Relaxed structures from a DFT study of Sn on Ge's site at the 90° Shockley partial in Ge (Fd-3m)

They can include metastable forms and reference structures, such as a clean host or a free molecule. Learned potentials proposed many of the starting structures, and made any amorphous part.

Carriers that the clean core traps (Ge576, charge +2), relaxed in r2SCAN:
576
Lattice="19.6666 -19.7399 -0.006 21.9507 19.7399 -0.0039 0 0 16.0607" pbc="T T T"
Ge 17.178 -13.555 0.049
Ge 24.1 -13.556 0.04
Ge 19.491 -12.736 0.038
Ge 26.37 -12.69 0.029
Ge 12.453 -10.28 0.035
Ge 14.791 -9.447 -0.002
Ge 32.075 6.053 0.045
Ge 27.417 9.462 -0.003
Ge 29.755 10.294 0.033
Ge 15.837 12.699 0.032
Ge 22.716 12.75 0.041
Ge 18.106 13.567 0.043
Ge 21.932 -16.853 0.104
Ge 17.286 -16.019 0.095
Ge 7.801 -6.942 0.057
Ge 10.133 -6.04 0.051
Ge 10.121 -3.518 0.074
Ge 33.168 -3.019 0.109
Ge 5.28 -2.868 0.118
Ge 36.928 2.88 0.109
Ge 9.039 3.028 0.118
Ge 32.087 3.531 0.065
Ge 4.539 3.728 0.104
Ge 34.406 6.956 0.05
Ge 25.028 13.569 0.05
Ge 18.001 16.024 0.102
Ge 24.922 16.033 0.098
Ge 20.274 16.865 0.108
Ge 39.623 -0.411 0.2
Ge 2.584 0.423 0.207
Ge 4.939 -0.407 0.272
Ge 37.268 0.419 0.267
Ge 32.724 -0.64 0.545
Ge 9.485 0.65 0.55
Ge 30.346 -0.655 1.485
Ge 11.862 0.664 1.492
Ge 16.447 -0.414 1.76
Ge 23.403 -0.4 1.818
Ge 18.806 0.412 1.821
Ge 25.762 0.427 1.755
Ge 29.774 -10.226 1.934
Ge 32.087 -7.09 1.928
Ge 25.227 -6.984 1.937
Ge 20.66 -6.161 1.938
Ge 27.528 -6.182 1.912
Ge 20.776 -3.695 1.896
Ge 27.588 -3.741 1.871
Ge 13.729 -3.63 1.899
Ge 29.901 -3.036 1.857
Ge 16.131 -2.864 1.89
Ge 23.108 -2.855 1.883
Ge 19.102 2.867 1.886
Ge 26.079 2.877 1.885
Ge 12.308 3.046 1.862
Ge 28.48 3.643 1.89
Ge 21.433 3.709 1.894
Ge 14.62 3.752 1.874
Ge 14.681 6.192 1.919
Ge 21.549 6.174 1.94
Ge 16.982 6.995 1.939
Ge 23.878 6.999 1.948
Ge 10.12 7.099 1.937
Ge 12.433 10.234 1.94
Ge 22.951 -12.731 2.041
Ge 15.966 -10.269 2.011
Ge 22.913 -10.272 1.993
Ge 18.295 -9.453 1.995
Ge 11.288 -9.42 2.044
Ge 25.205 -9.433 1.979
Ge 18.331 -6.985 1.951
Ge 11.303 -6.911 2.046
Ge 34.36 -6.248 2.038
Ge 13.661 -6.115 1.959
Ge 28.547 6.128 1.955
Ge 7.847 6.256 2.048
Ge 30.905 6.925 2.04
Ge 17.004 9.444 1.983
Ge 30.92 9.434 2.041
Ge 23.913 9.467 1.997
Ge 19.295 10.284 1.995
Ge 26.241 10.284 2.009
Ge 19.256 12.744 2.045
Ge 18.474 -16.845 2.112
Ge 20.769 -16.018 2.103
Ge 13.665 -13.584 2.068
Ge 20.656 -13.558 2.052
Ge 15.99 -12.744 2.051
Ge 6.591 -6.143 2.071
Ge 34.297 -3.814 2.104
Ge 6.51 -3.668 2.112
Ge 36.52 -2.886 2.114
Ge 8.829 -2.768 2.121
Ge 33.378 2.778 2.113
Ge 5.686 2.897 2.122
Ge 35.697 3.68 2.101
Ge 7.911 3.824 2.113
Ge 26.217 12.758 2.052
Ge 21.551 13.571 2.055
Ge 21.439 16.032 2.107
Ge 23.733 16.858 2.115
Ge 1.469 -0.415 2.209
Ge 40.738 0.428 2.2
Ge 36.158 -0.432 2.3
Ge 6.05 0.444 2.303
Ge 8.429 -0.326 2.488
Ge 33.778 0.336 2.482
Ge 12.928 -0.314 3.573
Ge 29.281 0.325 3.568
Ge 26.883 -0.411 3.738
Ge 15.325 0.423 3.744
Ge 19.929 -0.416 3.834
Ge 22.28 0.429 3.832
Ge 28.628 -9.444 3.943
Ge 28.629 -7.024 3.924
Ge 30.946 -6.323 3.923
Ge 24.113 -6.145 3.939
Ge 30.949 -3.921 3.89
Ge 17.282 -3.696 3.904
Ge 24.22 -3.682 3.895
Ge 19.64 -2.873 3.899
Ge 26.538 -2.858 3.87
Ge 12.559 -2.763 3.898
Ge 29.649 2.775 3.89
Ge 15.671 2.87 3.874
Ge 22.57 2.886 3.898
Ge 17.988 3.694 3.895
Ge 24.929 3.71 3.898
Ge 11.258 3.929 3.895
Ge 18.097 6.156 3.943
Ge 11.261 6.331 3.933
Ge 13.578 7.032 3.93
Ge 13.579 9.452 3.95
Ge 26.37 -12.69 4.044
Ge 19.457 -10.27 4.008
Ge 26.336 -10.254 3.992
Ge 14.791 -9.448 4.014
Ge 21.769 -9.445 3.995
Ge 14.822 -6.963 3.971
Ge 21.803 -6.981 3.951
Ge 17.175 -6.165 3.953
Ge 25.034 6.178 3.952
Ge 20.406 6.994 3.951
Ge 27.386 6.977 3.966
Ge 20.439 9.458 3.998
Ge 27.417 9.462 4.012
Ge 15.871 10.262 3.995
Ge 22.75 10.284 4.009
Ge 29.755 10.294 4.048
Ge 15.837 12.699 4.047
Ge 21.933 -16.853 4.119
Ge 17.284 -16.019 4.11
Ge 17.178 -13.555 4.065
Ge 24.1 -13.556 4.056
Ge 19.491 -12.736 4.053
Ge 12.453 -10.28 4.05
Ge 7.801 -6.942 4.073
Ge 10.133 -6.04 4.067
Ge 10.121 -3.518 4.089
Ge 33.168 -3.019 4.124
Ge 5.28 -2.868 4.133
Ge 36.926 2.879 4.124
Ge 9.039 3.028 4.133
Ge 32.088 3.531 4.081
Ge 4.54 3.728 4.119
Ge 32.075 6.053 4.06
Ge 34.406 6.956 4.065
Ge 22.716 12.75 4.056
Ge 18.106 13.567 4.058
Ge 25.028 13.569 4.066
Ge 18.001 16.024 4.117
Ge 24.922 16.033 4.114
Ge 20.274 16.865 4.123
Ge 39.623 -0.41 4.215
Ge 2.584 0.423 4.222
Ge 4.938 -0.407 4.287
Ge 37.269 0.419 4.283
Ge 32.723 -0.64 4.559
Ge 9.485 0.65 4.565
Ge 30.346 -0.655 5.5
Ge 11.861 0.664 5.507
Ge 16.447 -0.414 5.776
Ge 23.402 -0.4 5.834
Ge 18.806 0.412 5.836
Ge 25.762 0.427 5.77
Ge 29.774 -10.226 5.949
Ge 32.087 -7.091 5.943
Ge 27.528 -6.182 5.927
Ge 20.776 -3.695 5.911
Ge 27.588 -3.742 5.886
Ge 13.729 -3.63 5.914
Ge 29.9 -3.036 5.872
Ge 16.131 -2.865 5.905
Ge 23.108 -2.855 5.898
Ge 19.102 2.867 5.9
Ge 26.079 2.877 5.901
Ge 12.308 3.045 5.878
Ge 28.48 3.643 5.906
Ge 21.433 3.709 5.908
Ge 14.62 3.752 5.889
Ge 14.681 6.192 5.934
Ge 15.966 -10.269 6.026
Ge 22.912 -10.272 6.008
Ge 18.295 -9.453 6.01
Ge 25.205 -9.433 5.994
Ge 18.331 -6.985 5.966
Ge 25.227 -6.985 5.952
Ge 20.66 -6.161 5.954
Ge 13.661 -6.115 5.974
Ge 28.547 6.128 5.97
Ge 21.549 6.174 5.956
Ge 16.981 6.995 5.954
Ge 23.878 6.999 5.964
Ge 10.12 7.099 5.952
Ge 17.004 9.443 5.999
Ge 23.913 9.467 6.012
Ge 12.433 10.234 5.955
Ge 19.295 10.284 6.01
Ge 26.241 10.284 6.024
Ge 18.474 -16.845 6.126
Ge 20.769 -16.019 6.117
Ge 13.665 -13.584 6.082
Ge 20.655 -13.558 6.068
Ge 15.99 -12.744 6.066
Ge 22.951 -12.731 6.056
Ge 11.288 -9.421 6.059
Ge 11.303 -6.911 6.062
Ge 34.36 -6.248 6.054
Ge 6.591 -6.143 6.086
Ge 34.296 -3.814 6.12
Ge 6.51 -3.668 6.127
Ge 36.52 -2.886 6.129
Ge 8.829 -2.768 6.136
Ge 33.378 2.778 6.129
Ge 5.686 2.897 6.138
Ge 35.697 3.68 6.117
Ge 7.91 3.824 6.129
Ge 7.847 6.256 6.064
Ge 30.905 6.925 6.055
Ge 30.92 9.434 6.057
Ge 19.256 12.744 6.06
Ge 26.217 12.758 6.067
Ge 21.551 13.571 6.07
Ge 21.438 16.032 6.122
Ge 23.733 16.858 6.13
Ge 1.469 -0.415 6.224
Ge 40.738 0.428 6.216
Ge 36.157 -0.432 6.315
Ge 6.05 0.444 6.318
Ge 8.429 -0.326 6.503
Ge 33.777 0.335 6.497
Ge 12.928 -0.314 7.588
Ge 29.281 0.325 7.583
Ge 19.928 -0.416 7.85
Ge 26.883 -0.412 7.752
Ge 15.325 0.423 7.759
Ge 22.28 0.429 7.847
Ge 28.629 -7.024 7.939
Ge 30.946 -6.323 7.938
Ge 30.948 -3.921 7.904
Ge 17.281 -3.696 7.919
Ge 24.221 -3.682 7.91
Ge 19.64 -2.873 7.914
Ge 26.538 -2.859 7.885
Ge 12.559 -2.763 7.914
Ge 29.65 2.775 7.906
Ge 15.672 2.87 7.889
Ge 22.568 2.886 7.913
Ge 17.989 3.694 7.91
Ge 24.927 3.71 7.913
Ge 11.258 3.929 7.91
Ge 11.261 6.331 7.948
Ge 13.578 7.032 7.945
Ge 19.458 -10.27 8.023
Ge 26.336 -10.254 8.007
Ge 14.791 -9.447 8.029
Ge 21.769 -9.445 8.01
Ge 28.628 -9.444 7.959
Ge 14.822 -6.963 7.986
Ge 21.803 -6.981 7.967
Ge 17.175 -6.165 7.968
Ge 24.113 -6.145 7.954
Ge 18.096 6.156 7.958
Ge 25.035 6.178 7.967
Ge 20.406 6.994 7.967
Ge 27.387 6.978 7.981
Ge 13.579 9.452 7.965
Ge 20.44 9.459 8.014
Ge 27.417 9.462 8.027
Ge 15.871 10.262 8.01
Ge 22.75 10.284 8.024
Ge 21.932 -16.853 8.134
Ge 17.286 -16.019 8.125
Ge 17.178 -13.555 8.08
Ge 24.1 -13.556 8.071
Ge 19.491 -12.736 8.069
Ge 26.37 -12.69 8.059
Ge 12.453 -10.28 8.066
Ge 7.802 -6.942 8.088
Ge 10.133 -6.04 8.082
Ge 10.121 -3.518 8.104
Ge 33.168 -3.019 8.139
Ge 5.28 -2.868 8.149
Ge 36.928 2.88 8.138
Ge 9.039 3.028 8.148
Ge 32.087 3.531 8.096
Ge 4.539 3.727 8.134
Ge 32.075 6.053 8.076
Ge 34.406 6.956 8.08
Ge 29.755 10.294 8.063
Ge 15.837 12.699 8.062
Ge 22.716 12.75 8.072
Ge 18.106 13.567 8.073
Ge 25.028 13.569 8.081
Ge 18.001 16.024 8.132
Ge 24.922 16.033 8.129
Ge 20.274 16.865 8.138
Ge 39.622 -0.411 8.23
Ge 2.584 0.423 8.238
Ge 4.939 -0.407 8.303
Ge 37.268 0.419 8.298
Ge 32.723 -0.641 8.575
Ge 9.485 0.65 8.58
Ge 30.346 -0.656 9.515
Ge 11.861 0.664 9.522
Ge 16.447 -0.414 9.791
Ge 23.403 -0.4 9.849
Ge 25.763 0.427 9.785
Ge 27.528 -6.182 9.942
Ge 20.776 -3.695 9.926
Ge 27.588 -3.742 9.902
Ge 13.729 -3.63 9.93
Ge 29.901 -3.037 9.887
Ge 16.13 -2.865 9.92
Ge 23.107 -2.855 9.913
Ge 18.806 0.412 9.851
Ge 19.103 2.867 9.916
Ge 26.079 2.877 9.915
Ge 12.308 3.045 9.893
Ge 28.48 3.643 9.92
Ge 21.434 3.708 9.924
Ge 14.62 3.752 9.904
Ge 14.681 6.192 9.949
Ge 15.966 -10.269 10.041
Ge 22.912 -10.272 10.023
Ge 29.774 -10.226 9.964
Ge 18.295 -9.453 10.025
Ge 25.205 -9.433 10.01
Ge 32.087 -7.091 9.958
Ge 18.331 -6.985 9.981
Ge 25.227 -6.985 9.967
Ge 20.66 -6.161 9.969
Ge 13.661 -6.115 9.989
Ge 28.547 6.128 9.985
Ge 21.549 6.174 9.971
Ge 16.981 6.995 9.969
Ge 23.877 6.999 9.978
Ge 10.12 7.099 9.967
Ge 17.004 9.443 10.014
Ge 23.913 9.467 10.027
Ge 12.433 10.234 9.97
Ge 19.295 10.284 10.025
Ge 26.241 10.283 10.039
Ge 18.473 -16.846 10.142
Ge 20.768 -16.019 10.133
Ge 13.665 -13.584 10.098
Ge 20.655 -13.558 10.083
Ge 15.989 -12.744 10.081
Ge 22.951 -12.732 10.072
Ge 11.288 -9.421 10.074
Ge 11.303 -6.912 10.077
Ge 34.36 -6.248 10.069
Ge 6.591 -6.143 10.101
Ge 34.297 -3.815 10.134
Ge 6.51 -3.668 10.142
Ge 36.52 -2.886 10.144
Ge 33.378 2.778 10.144
Ge 35.698 3.68 10.131
Ge 7.91 3.824 10.144
Ge 7.848 6.256 10.079
Ge 30.905 6.924 10.07
Ge 30.919 9.434 10.072
Ge 19.256 12.744 10.075
Ge 26.217 12.758 10.082
Ge 21.551 13.571 10.085
Ge 21.438 16.032 10.137
Ge 23.733 16.859 10.145
Ge 8.829 -2.768 10.151
Ge 1.469 -0.415 10.239
Ge 40.738 0.428 10.231
Ge 5.686 2.897 10.153
Ge 36.157 -0.432 10.33
Ge 6.05 0.444 10.334
Ge 8.429 -0.326 10.518
Ge 33.777 0.336 10.512
Ge 12.927 -0.314 11.604
Ge 29.281 0.324 11.597
Ge 26.883 -0.412 11.768
Ge 15.325 0.423 11.774
Ge 30.95 -3.921 11.92
Ge 17.282 -3.696 11.935
Ge 24.22 -3.683 11.925
Ge 19.64 -2.873 11.929
Ge 26.537 -2.859 11.9
Ge 12.559 -2.763 11.929
Ge 19.929 -0.416 11.865
Ge 22.281 0.429 11.862
Ge 29.648 2.775 11.921
Ge 15.671 2.87 11.904
Ge 22.571 2.886 11.929
Ge 17.989 3.694 11.926
Ge 24.929 3.711 11.928
Ge 11.258 3.929 11.925
Ge 19.457 -10.271 12.038
Ge 26.336 -10.254 12.022
Ge 14.792 -9.447 12.044
Ge 21.769 -9.445 12.025
Ge 28.628 -9.444 11.974
Ge 14.823 -6.962 12.001
Ge 21.802 -6.981 11.982
Ge 28.629 -7.024 11.954
Ge 30.946 -6.323 11.954
Ge 17.175 -6.164 11.983
Ge 24.113 -6.145 11.969
Ge 18.096 6.156 11.973
Ge 25.034 6.179 11.982
Ge 11.262 6.331 11.963
Ge 13.578 7.032 11.96
Ge 20.406 6.994 11.982
Ge 27.386 6.977 11.996
Ge 13.579 9.452 11.98
Ge 20.439 9.459 12.029
Ge 27.417 9.462 12.042
Ge 15.871 10.262 12.025
Ge 22.75 10.284 12.039
Ge 21.932 -16.853 12.149
Ge 17.284 -16.019 12.14
Ge 17.177 -13.555 12.095
Ge 24.1 -13.556 12.086
Ge 19.491 -12.736 12.084
Ge 26.37 -12.69 12.074
Ge 12.453 -10.279 12.081
Ge 7.801 -6.942 12.103
Ge 10.133 -6.04 12.097
Ge 10.121 -3.519 12.119
Ge 32.087 3.531 12.111
Ge 4.539 3.728 12.15
Ge 32.075 6.054 12.091
Ge 34.406 6.957 12.096
Ge 29.755 10.294 12.078
Ge 15.837 12.699 12.077
Ge 22.716 12.75 12.087
Ge 18.106 13.567 12.088
Ge 25.028 13.569 12.096
Ge 18.001 16.025 12.147
Ge 24.922 16.033 12.144
Ge 33.169 -3.019 12.154
Ge 5.28 -2.868 12.164
Ge 39.623 -0.41 12.245
Ge 36.926 2.879 12.154
Ge 9.039 3.028 12.163
Ge 20.274 16.865 12.153
Ge 4.939 -0.407 12.318
Ge 2.585 0.423 12.253
Ge 37.268 0.418 12.314
Ge 32.724 -0.64 12.59
Ge 9.485 0.65 12.596
Ge 30.346 -0.654 13.529
Ge 11.862 0.664 13.537
Ge 16.447 -0.414 13.806
Ge 25.763 0.427 13.8
Ge 20.776 -3.695 13.942
Ge 27.588 -3.741 13.916
Ge 13.729 -3.63 13.944
Ge 29.901 -3.036 13.902
Ge 16.13 -2.865 13.936
Ge 23.107 -2.855 13.929
Ge 23.403 -0.4 13.864
Ge 18.806 0.412 13.866
Ge 19.103 2.867 13.931
Ge 26.078 2.877 13.932
Ge 12.308 3.045 13.908
Ge 28.48 3.644 13.937
Ge 21.434 3.709 13.938
Ge 14.62 3.752 13.919
Ge 22.913 -10.272 14.038
Ge 29.774 -10.226 13.979
Ge 18.295 -9.453 14.041
Ge 25.205 -9.433 14.025
Ge 32.087 -7.091 13.973
Ge 18.331 -6.985 13.997
Ge 25.227 -6.984 13.982
Ge 20.66 -6.161 13.984
Ge 27.528 -6.182 13.957
Ge 13.661 -6.115 14.004
Ge 28.547 6.128 14
Ge 14.681 6.192 13.964
Ge 21.549 6.174 13.986
Ge 16.982 6.995 13.984
Ge 23.877 6.999 13.994
Ge 10.12 7.099 13.982
Ge 17.004 9.443 14.029
Ge 23.913 9.467 14.042
Ge 12.433 10.234 13.985
Ge 19.295 10.284 14.04
Ge 20.769 -16.019 14.148
Ge 13.665 -13.584 14.113
Ge 20.655 -13.558 14.098
Ge 15.99 -12.744 14.096
Ge 22.951 -12.731 14.087
Ge 15.966 -10.269 14.056
Ge 11.288 -9.421 14.089
Ge 11.303 -6.912 14.092
Ge 34.359 -6.248 14.084
Ge 6.591 -6.143 14.116
Ge 35.697 3.681 14.148
Ge 7.848 6.256 14.094
Ge 30.905 6.925 14.085
Ge 30.919 9.434 14.087
Ge 26.241 10.284 14.054
Ge 19.256 12.744 14.09
Ge 26.217 12.758 14.097
Ge 21.551 13.571 14.1
Ge 18.473 -16.846 14.157
Ge 34.297 -3.815 14.15
Ge 6.51 -3.668 14.158
Ge 36.52 -2.886 14.16
Ge 8.829 -2.768 14.167
Ge 40.738 0.428 14.246
Ge 33.378 2.777 14.159
Ge 5.686 2.897 14.168
Ge 7.91 3.824 14.159
Ge 21.438 16.032 14.152
Ge 23.733 16.859 14.16
Ge 1.469 -0.415 14.254
Ge 36.158 -0.433 14.345
Ge 6.05 0.444 14.349
Ge 8.429 -0.326 14.533
Ge 33.778 0.335 14.527
Ge 12.928 -0.314 15.619
Ge 29.282 0.324 15.613
Ge 26.883 -0.412 15.783
Ge 15.326 0.423 15.789
Ge 30.949 -3.921 15.935
Ge 17.281 -3.696 15.95
Ge 24.221 -3.682 15.94
Ge 19.64 -2.873 15.945
Ge 26.538 -2.859 15.915
Ge 12.559 -2.763 15.944
Ge 19.929 -0.416 15.88
Ge 22.281 0.429 15.877
Ge 29.65 2.774 15.936
Ge 15.672 2.87 15.919
Ge 22.568 2.886 15.944
Ge 17.989 3.694 15.941
Ge 24.927 3.71 15.944
Ge 11.258 3.929 15.94
Ge 26.336 -10.254 16.038
Ge 21.769 -9.445 16.04
Ge 28.628 -9.444 15.989
Ge 14.822 -6.962 16.017
Ge 21.803 -6.981 15.997
Ge 28.629 -7.024 15.969
Ge 30.946 -6.323 15.969
Ge 17.175 -6.165 15.999
Ge 24.113 -6.145 15.984
Ge 18.096 6.156 15.988
Ge 25.035 6.178 15.997
Ge 11.262 6.331 15.979
Ge 13.578 7.032 15.976
Ge 20.406 6.994 15.997
Ge 27.387 6.978 16.012
Ge 13.579 9.452 15.996
Ge 20.439 9.459 16.044
Ge 15.871 10.262 16.04
Ge 19.458 -10.27 16.054
Ge 22.75 10.284 16.054
